Relaxed structures from a DFT study of Sn on Ge's site at the perfect screw dislocation in Ge (Fd-3m)

They can include metastable forms and reference structures, such as a clean host or a free molecule. Learned potentials proposed many of the starting structures, and made any amorphous part.

The defect in the dipole's cell (Ge575Sn), relaxed in r2SCAN:
576
Lattice="21.2816 -19.7002 2.0054 20.7081 19.7002 -2.014 0 0 16.0607" pbc="T T T"
Ge 30.172 10.253 -1.002
Ge 27.836 9.485 -0.773
Ge 13.869 6.903 -0.66
Ge 13.873 9.362 -0.725
Ge 25.521 6.196 -0.56
Ge 16.191 10.205 -0.583
Ge 23.176 10.286 -0.565
Ge 25.488 13.591 -0.605
Ge 18.555 6.138 -0.488
Ge 20.869 6.983 -0.477
Ge 20.858 9.442 -0.521
Ge 16.19 12.666 -0.549
Ge 23.168 12.748 -0.512
Ge 18.504 13.507 -0.47
Ge 18.587 3.68 -0.343
Ge 18.482 15.966 -0.333
Ge 20.787 16.822 -0.31
Ge 20.719 19.277 -0.052
Ge 14.19 -0.474 0.048
Ge 16.448 0.379 -0.034
Ge 40.812 0.403 0.008
Ge 5.839 0.472 0.086
Ge 30.072 0.545 0.306
Ge 25.717 -3.671 0.387
Ge 14.114 -2.938 0.372
Ge 5.716 2.921 0.373
Ge 36.072 3.623 0.404
Ge 28.02 -2.822 0.511
Ge 33.756 2.757 0.532
Ge 8.049 3.671 0.628
Ge 11.826 -6.295 0.747
Ge 11.836 -3.875 0.668
Ge 8.047 6.151 0.73
Ge 30.458 -6.972 0.861
Ge 31.35 6.972 0.881
Ge 10.361 9.422 1.006
Ge 31.358 9.433 0.954
Ge 9.472 -6.986 1.085
Ge 10.361 6.954 1.088
Ge 32.785 -6.195 1.208
Ge 32.827 -3.732 1.221
Ge 28.993 6.288 1.213
Ge 12.698 10.195 1.235
Ge 28.98 3.871 1.29
Ge 26.677 10.291 1.288
Ge 26.675 12.759 1.349
Ge 7.065 -2.774 1.44
Ge 12.754 2.799 1.403
Ge 15.052 6.106 1.397
Ge 17.364 9.401 1.442
Ge 24.35 9.472 1.425
Ge 15.016 13.483 1.448
Ge 15.072 3.645 1.549
Ge 22.042 6.168 1.538
Ge 17.372 6.942 1.492
Ge 24.357 7.012 1.459
Ge 19.68 10.243 1.486
Ge 19.67 12.702 1.531
Ge 21.984 13.546 1.521
Ge 4.751 -3.641 1.565
Ge 35.132 -2.943 1.571
Ge 26.706 2.923 1.589
Ge 10.754 -0.567 1.673
Ge 19.761 2.857 1.701
Ge 22.067 3.708 1.678
Ge 21.953 16.003 1.666
Ge 34.974 -0.493 1.89
Ge 26.629 0.459 1.914
Ge 17.54 -0.454 2.034
Ge 24.371 -0.398 1.992
Ge 2.293 0.439 1.99
Ge 12.971 0.37 1.963
Ge 19.841 0.403 1.981
Ge 37.297 0.372 1.994
Ge 6.975 -0.34 2.116
Ge 20.04 -16.842 2.277
Ge 22.345 -15.987 2.298
Ge 22.228 -3.7 2.298
Ge 17.592 -2.911 2.275
Ge 24.533 -2.845 2.339
Ge 22.318 -13.53 2.433
Ge 19.951 -7.003 2.437
Ge 22.265 -6.158 2.445
Ge 15.285 -3.755 2.382
Ge 37.257 2.823 2.36
Ge 4.545 3.74 2.387
Ge 17.656 -12.767 2.477
Ge 24.632 -12.692 2.509
Ge 17.646 -10.305 2.528
Ge 24.626 -10.234 2.541
Ge 19.964 -9.463 2.483
Ge 15.299 -6.212 2.522
Ge 15.335 -13.608 2.572
Ge 26.937 -6.942 2.613
Ge 29.184 -3.682 2.626
Ge 10.625 -2.892 2.614
Ge 12.985 -9.496 2.737
Ge 26.94 -9.394 2.681
Ge 12.987 -7.046 2.741
Ge 32.545 3.643 2.671
Ge 29.266 -6.143 2.798
Ge 9.201 3.008 2.762
Ge 32.545 6.112 2.807
Ge 9.104 0.598 3.047
Ge 30.082 0.633 2.961
Ge 30.175 10.266 3.02
Ge 33.983 -7.05 3.236
Ge 8.299 -6.13 3.164
Ge 30.182 3.037 3.218
Ge 11.55 6.115 3.168
Ge 8.316 -3.655 3.284
Sn 31.604 -2.859 3.347
Ge 11.553 3.644 3.313
Ge 27.844 7.021 3.29
Ge 13.866 9.397 3.297
Ge 27.844 9.481 3.275
Ge 13.874 6.932 3.362
Ge 16.191 10.213 3.434
Ge 23.173 10.277 3.448
Ge 25.484 13.578 3.397
Ge 18.547 6.13 3.524
Ge 25.523 6.201 3.464
Ge 20.864 6.976 3.534
Ge 20.855 9.435 3.49
Ge 16.184 12.672 3.469
Ge 23.166 12.737 3.499
Ge 18.498 13.516 3.547
Ge 36.284 -3.759 3.593
Ge 3.547 -2.837 3.634
Ge 16.264 2.817 3.616
Ge 25.54 3.744 3.593
Ge 38.591 -2.912 3.697
Ge 23.236 2.892 3.708
Ge 18.576 3.67 3.668
Ge 18.474 15.976 3.687
Ge 20.779 16.827 3.71
Ge 38.535 -0.454 3.943
Ge 27.961 -0.343 3.866
Ge 3.38 -0.393 3.987
Ge 21.003 -0.422 4.02
Ge 16.309 0.371 3.987
Ge 23.286 0.438 3.99
Ge 33.978 0.4 4.036
Ge 40.837 0.402 3.993
Ge 20.696 19.281 3.991
Ge 13.989 -0.49 4.097
Ge 5.638 0.459 4.067
Ge 23.523 -16.808 4.277
Ge 18.863 -16.029 4.32
Ge 18.76 -3.732 4.3
Ge 21.065 -2.877 4.275
Ge 18.788 -6.19 4.438
Ge 25.718 -3.641 4.424
Ge 14.111 -2.938 4.386
Ge 31.74 -0.435 4.402
Ge 5.713 2.922 4.391
Ge 36.08 3.661 4.433
Ge 18.833 -13.568 4.463
Ge 25.808 -13.503 4.519
Ge 21.149 -12.722 4.452
Ge 21.139 -10.261 4.493
Ge 23.457 -9.419 4.533
Ge 16.474 -7.03 4.517
Ge 23.448 -6.957 4.48
Ge 28.03 -2.784 4.525
Ge 14.166 -12.786 4.628
Ge 16.479 -9.489 4.552
Ge 25.767 -6.11 4.574
Ge 11.779 -3.688 4.643
Ge 33.766 2.823 4.582
Ge 28.13 -12.687 4.693
Ge 14.164 -10.33 4.694
Ge 28.129 -10.229 4.705
Ge 11.781 -6.167 4.749
Ge 7.992 3.86 4.684
Ge 8.002 6.279 4.761
Ge 30.465 -6.977 4.884
Ge 31.357 6.952 4.887
Ge 30.458 -9.441 4.959
Ge 10.366 9.43 5.022
Ge 31.356 9.419 4.963
Ge 9.466 -6.967 5.112
Ge 10.357 6.969 5.096
Ge 32.831 -6.315 5.246
Ge 29.04 6.157 5.25
Ge 12.7 10.197 5.289
Ge 26.659 10.316 5.302
Ge 32.893 -3.905 5.392
Ge 7.075 -2.817 5.421
Ge 12.764 2.76 5.45
Ge 29.04 3.68 5.359
Ge 15.052 6.089 5.409
Ge 24.344 9.472 5.441
Ge 26.658 12.771 5.368
Ge 17.371 6.935 5.508
Ge 24.348 7.012 5.476
Ge 17.365 9.398 5.456
Ge 19.684 10.241 5.499
Ge 19.676 12.702 5.542
Ge 15.02 13.482 5.475
Ge 21.992 13.549 5.532
Ge 4.758 -3.662 5.565
Ge 35.145 -2.939 5.625
Ge 26.709 2.921 5.607
Ge 15.081 3.622 5.568
Ge 22.034 6.171 5.552
Ge 9.072 0.551 5.688
Ge 19.753 2.858 5.712
Ge 22.059 3.713 5.688
Ge 21.964 16.01 5.676
Ge 35.189 -0.471 5.943
Ge 26.83 0.472 5.896
Ge 17.534 -0.458 5.999
Ge 6.857 -0.388 5.98
Ge 24.51 -0.39 6.004
Ge 19.817 0.402 5.968
Ge 37.447 0.378 6.017
Ge 12.854 0.325 6.127
Ge 2.289 0.437 6.058
Ge 20.048 -16.844 6.287
Ge 22.354 -15.994 6.308
Ge 22.235 -3.689 6.322
Ge 17.584 -2.912 6.281
Ge 22.328 -13.534 6.446
Ge 15.28 -3.761 6.4
Ge 24.542 -2.836 6.375
Ge 37.282 2.824 6.365
Ge 4.542 3.741 6.4
Ge 17.663 -12.749 6.497
Ge 24.643 -12.691 6.524
Ge 17.653 -10.291 6.546
Ge 19.97 -9.452 6.502
Ge 19.958 -6.993 6.457
Ge 15.299 -6.219 6.529
Ge 22.273 -6.149 6.464
Ge 15.347 -13.583 6.6
Ge 24.633 -10.232 6.556
Ge 26.949 -6.949 6.621
Ge 9.202 2.874 6.629
Ge 12.978 -9.496 6.721
Ge 26.959 -9.416 6.689
Ge 12.977 -7.036 6.705
Ge 29.274 -3.659 6.66
Ge 32.513 3.642 6.718
Ge 29.274 -6.13 6.816
Ge 10.627 -3.021 6.777
Ge 32.525 6.116 6.835
Ge 31.731 -0.6 7
Ge 30.172 10.252 7.029
Ge 10.725 -0.612 7.061
Ge 8.278 -6.126 7.19
Ge 31.627 -3.019 7.248
Ge 11.53 6.108 7.175
Ge 33.984 -7.051 7.312
Ge 8.277 -3.657 7.332
Ge 11.513 3.635 7.296
Ge 27.833 7.034 7.256
Ge 13.878 9.351 7.309
Ge 27.837 9.483 7.26
Ge 30.2 2.879 7.385
Ge 13.871 6.896 7.373
Ge 16.193 10.203 7.449
Ge 25.489 13.591 7.425
Ge 18.555 6.137 7.542
Ge 25.522 6.195 7.471
Ge 20.859 9.442 7.508
Ge 23.177 10.286 7.465
Ge 16.193 12.664 7.484
Ge 23.169 12.747 7.517
Ge 36.305 -3.76 7.621
Ge 3.569 -2.841 7.638
Ge 16.282 2.823 7.642
Ge 25.534 3.738 7.611
Ge 20.87 6.982 7.553
Ge 18.507 13.507 7.561
Ge 38.601 -2.909 7.732
Ge 23.227 2.893 7.714
Ge 18.587 3.68 7.687
Ge 18.491 15.965 7.702
Ge 20.793 16.823 7.722
Ge 33.864 0.332 7.903
Ge 38.537 -0.455 8.012
Ge 3.521 -0.392 8.009
Ge 20.978 -0.422 8.008
Ge 27.852 -0.386 8.029
Ge 16.447 0.378 7.995
Ge 23.278 0.436 7.955
Ge 40.818 0.406 8.038
Ge 20.722 19.278 7.979
Ge 14.189 -0.475 8.078
Ge 5.839 0.472 8.115
Ge 23.517 -16.805 8.303
Ge 18.877 -16.019 8.332
Ge 18.749 -3.727 8.313
Ge 21.053 -2.876 8.289
Ge 30.063 0.559 8.343
Ge 25.749 -3.663 8.433
Ge 14.113 -2.939 8.402
Ge 5.716 2.921 8.403
Ge 36.078 3.628 8.435
Ge 18.843 -13.562 8.475
Ge 25.811 -13.501 8.544
Ge 21.156 -12.719 8.462
Ge 21.144 -10.261 8.506
Ge 23.461 -9.419 8.547
Ge 16.464 -7.03 8.534
Ge 23.45 -6.96 8.495
Ge 18.779 -6.186 8.452
Ge 14.15 -12.772 8.648
Ge 16.473 -9.488 8.569
Ge 25.77 -6.125 8.587
Ge 28.069 -2.817 8.571
Ge 33.763 2.766 8.565
Ge 14.146 -10.305 8.708
Ge 11.835 -3.876 8.697
Ge 8.049 3.671 8.658
Ge 28.124 -12.664 8.76
Ge 28.127 -10.21 8.751
Ge 11.825 -6.296 8.778
Ge 8.047 6.15 8.76
Ge 30.465 -6.969 8.895
Ge 31.35 6.972 8.913
Ge 30.465 -9.437 8.977
Ge 10.362 9.419 9.036
Ge 31.358 9.433 8.985
Ge 9.472 -6.987 9.116
Ge 10.362 6.952 9.118
Ge 28.996 6.281 9.249
Ge 32.78 -6.167 9.257
Ge 28.987 3.862 9.33
Ge 12.7 10.189 9.264
Ge 26.677 10.291 9.319
Ge 32.78 -3.684 9.369
Ge 12.754 2.797 9.433
Ge 15.055 6.099 9.428
Ge 26.675 12.759 9.38
Ge 7.066 -2.775 9.469
Ge 17.373 6.94 9.522
Ge 24.357 7.012 9.489
Ge 17.366 9.399 9.472
Ge 24.35 9.472 9.455
Ge 19.683 10.242 9.516
Ge 15.017 13.481 9.478
Ge 4.753 -3.641 9.594
Ge 35.116 -2.938 9.624
Ge 26.708 2.921 9.62
Ge 15.073 3.64 9.58
Ge 22.042 6.168 9.569
Ge 19.674 12.7 9.562
Ge 21.986 13.546 9.551
Ge 10.754 -0.568 9.703
Ge 19.76 2.857 9.732
Ge 22.066 3.708 9.708
Ge 21.96 16.003 9.696
Ge 34.996 -0.489 9.925
Ge 26.63 0.456 9.943
Ge 24.372 -0.398 10.023
Ge 2.295 0.44 10.021
Ge 12.971 0.369 9.993
Ge 19.84 0.403 10.011
Ge 37.312 0.376 10.025
Ge 17.539 -0.454 10.065
Ge 6.975 -0.34 10.146
Ge 20.044 -16.839 10.308
Ge 22.349 -15.983 10.329
Ge 22.232 -3.699 10.328
Ge 17.588 -2.911 10.306
Ge 15.282 -3.756 10.412
Ge 24.538 -2.845 10.37
Ge 37.26 2.825 10.391
Ge 4.546 3.741 10.418
Ge 22.323 -13.525 10.464
Ge 17.658 -12.764 10.508
Ge 24.637 -12.684 10.539
Ge 19.966 -9.461 10.513
Ge 19.952 -7.001 10.467
Ge 22.267 -6.157 10.475
Ge 15.338 -13.604 10.602
Ge 17.648 -10.303 10.559
Ge 24.635 -10.224 10.572
Ge 26.955 -6.921 10.644
Ge 15.298 -6.212 10.553
Ge 10.625 -2.893 10.644
Ge 26.952 -9.379 10.712
Ge 29.31 -3.651 10.71
Ge 32.546 3.642 10.701
Ge 12.984 -9.497 10.768
Ge 12.986 -7.046 10.772
Ge 29.294 -6.125 10.836
Ge 9.201 3.007 10.792
Ge 32.544 6.111 10.839
Ge 30.092 0.601 10.972
Ge 9.104 0.597 11.077
Ge 30.174 10.266 11.051
Ge 8.299 -6.13 11.195
Ge 11.551 6.113 11.198
Ge 33.985 -7.057 11.261
Ge 8.316 -3.655 11.314
Ge 30.194 3.009 11.254
Ge 11.554 3.642 11.343
Ge 27.844 7.02 11.321
Ge 13.87 9.39 11.322
Ge 27.844 9.481 11.306
Ge 31.621 -2.887 11.383
Ge 13.876 6.926 11.39
Ge 25.485 13.579 11.428
Ge 25.522 6.201 11.494
Ge 20.856 9.435 11.521
Ge 16.193 10.211 11.462
Ge 23.173 10.277 11.479
Ge 16.186 12.67 11.496
Ge 23.167 12.737 11.529
Ge 36.29 -3.76 11.625
Ge 16.264 2.816 11.648
Ge 25.54 3.743 11.622
Ge 18.548 6.129 11.555
Ge 20.863 6.976 11.564
Ge 18.501 13.514 11.576
Ge 38.597 -2.913 11.728
Ge 3.552 -2.836 11.663
Ge 23.235 2.893 11.738
Ge 18.576 3.67 11.699
Ge 18.485 15.975 11.713
Ge 20.787 16.826 11.738
Ge 27.964 -0.342 11.897
Ge 38.541 -0.455 11.974
Ge 3.382 -0.393 12.017
Ge 21.002 -0.422 12.05
Ge 16.308 0.37 12.018
Ge 23.285 0.438 12.019
Ge 40.841 0.402 12.025
Ge 20.697 19.279 12.023
Ge 13.989 -0.49 12.128
Ge 33.968 0.371 12.054
Ge 5.639 0.459 12.098
Ge 23.524 -16.807 12.308
Ge 18.757 -3.733 12.328
Ge 21.061 -2.878 12.301
Ge 31.75 -0.566 12.335
Ge 18.865 -16.027 12.352
Ge 25.737 -3.642 12.443
Ge 14.11 -2.938 12.417
Ge 5.714 2.922 12.421
Ge 18.834 -13.567 12.494
Ge 25.809 -13.502 12.549
Ge 21.15 -12.721 12.482
Ge 21.14 -10.26 12.523
Ge 16.472 -7.031 12.547
Ge 23.45 -6.956 12.509
Ge 18.786 -6.191 12.468
Ge 36.068 3.644 12.464
Ge 16.478 -9.49 12.583
Ge 23.459 -9.418 12.564
Ge 25.77 -6.11 12.604
Ge 28.055 -2.78 12.556
Ge 33.749 2.8 12.611
Ge 14.165 -12.788 12.659
Ge 28.13 -12.687 12.723
Ge 14.163 -10.332 12.724
Ge 28.13 -10.23 12.735
Ge 11.778 -3.688 12.674
Ge 7.993 3.859 12.714
Ge 11.78 -6.167 12.78
Ge 8.002 6.279 12.791
Ge 30.467 -6.987 12.914
Ge 31.356 6.951 12.917
Ge 30.459 -9.448 12.99
Ge 31.355 9.418 12.994
Ge 9.466 -6.967 13.142
Ge 10.357 6.967 13.127
Ge 10.365 9.427 13.052
Ge 32.823 -6.301 13.252
Ge 32.835 -3.881 13.309
Ge 29.04 6.152 13.279
Ge 12.699 10.198 13.303
Ge 26.658 10.318 13.331
Ge 29.042 3.673 13.386
Ge 15.051 6.09 13.441
Ge 26.658 12.773 13.399
Ge 7.077 -2.816 13.452
Ge 12.764 2.76 13.481
Ge 17.371 6.936 13.539
Ge 24.347 7.012 13.506
Ge 17.365 9.398 13.486
Ge 24.344 9.472 13.472
Ge 19.684 10.241 13.529
Ge 15.019 13.481 13.5
Ge 4.759 -3.661 13.596
Ge 35.115 -2.943 13.632
Ge 26.709 2.921 13.636
Ge 15.081 3.623 13.599
Ge 22.033 6.171 13.583
Ge 19.676 12.702 13.572
Ge 21.992 13.549 13.563
Ge 9.073 0.551 13.719
Ge 19.753 2.858 13.742
Ge 22.058 3.713 13.719
Ge 21.965 16.01 13.707
Ge 26.83 0.473 13.926
Ge 17.534 -0.458 14.03
Ge 35.186 -0.48 13.966
Ge 6.858 -0.387 14.011
Ge 24.509 -0.39 14.032
Ge 19.816 0.402 13.999
Ge 37.444 0.373 14.044
Ge 2.289 0.436 14.089
Ge 12.854 0.326 14.157
Ge 20.048 -16.845 14.318
Ge 22.354 -15.995 14.339
Ge 22.232 -3.692 14.342
Ge 17.584 -2.912 14.311
Ge 15.28 -3.761 14.43
Ge 24.539 -2.838 14.387
Ge 37.277 2.818 14.396
Ge 4.542 3.739 14.43
Ge 22.327 -13.535 14.477
Ge 17.657 -12.757 14.527
Ge 19.966 -9.456 14.531
Ge 19.956 -6.997 14.486
Ge 22.27 -6.151 14.492
Ge 15.339 -13.596 14.63
Ge 24.642 -12.693 14.554
Ge 17.649 -10.297 14.576
Ge 24.631 -10.234 14.586
Ge 15.299 -6.219 14.559
Ge 26.957 -9.42 14.719
Ge 12.977 -7.037 14.736
Ge 26.945 -6.954 14.651
Ge 29.263 -3.666 14.689
Ge 9.203 2.875 14.66
Ge 32.506 3.637 14.748
Ge 12.978 -9.497 14.751
Ge 29.269 -6.137 14.841
Ge 10.627 -3.02 14.808
Ge 32.523 6.112 14.864
Ge 31.719 -0.615 14.978
Ge 10.726 -0.611 15.092
Ge 8.278 -6.125 15.221
Ge 31.623 -3.031 15.215
Ge 11.53 6.11 15.206
Ge 33.984 -7.051 15.318
Ge 11.513 3.636 15.327
Ge 27.832 7.036 15.281
Ge 8.277 -3.656 15.364
Ge 30.196 2.871 15.416
Ge 36.304 -3.76 15.625
Ge 25.534 3.739 15.64
Ge 38.601 -2.911 15.746
Ge 3.57 -2.841 15.669
Ge 16.282 2.825 15.673
Ge 23.227 2.892 15.744
Ge 33.847 0.32 15.916
Ge 38.53 -0.459 16.041
Ge 3.522 -0.392 16.04
Ge 20.978 -0.423 16.038
Ge 23.279 0.435 15.984
Ge 27.849 -0.383 16.061
Ge 23.516 -16.806 16.334
Ge 18.751 -3.728 16.342
Ge 21.056 -2.877 16.315
Ge 18.873 -16.023 16.362
Ge 18.839 -13.566 16.505
Ge 21.153 -12.723 16.492
Ge 21.14 -10.265 16.536
Ge 23.444 -6.966 16.524
Ge 18.778 -6.188 16.482
Ge 25.81 -13.503 16.574
Ge 16.472 -9.491 16.599
Ge 23.456 -9.425 16.577
Ge 16.464 -7.031 16.564
Ge 25.762 -6.132 16.614
Ge 14.148 -12.776 16.678
Ge 14.145 -10.308 16.738
Ge 28.123 -12.667 16.79
Ge 28.124 -10.214 16.782
Ge 30.462 -9.439 17.006
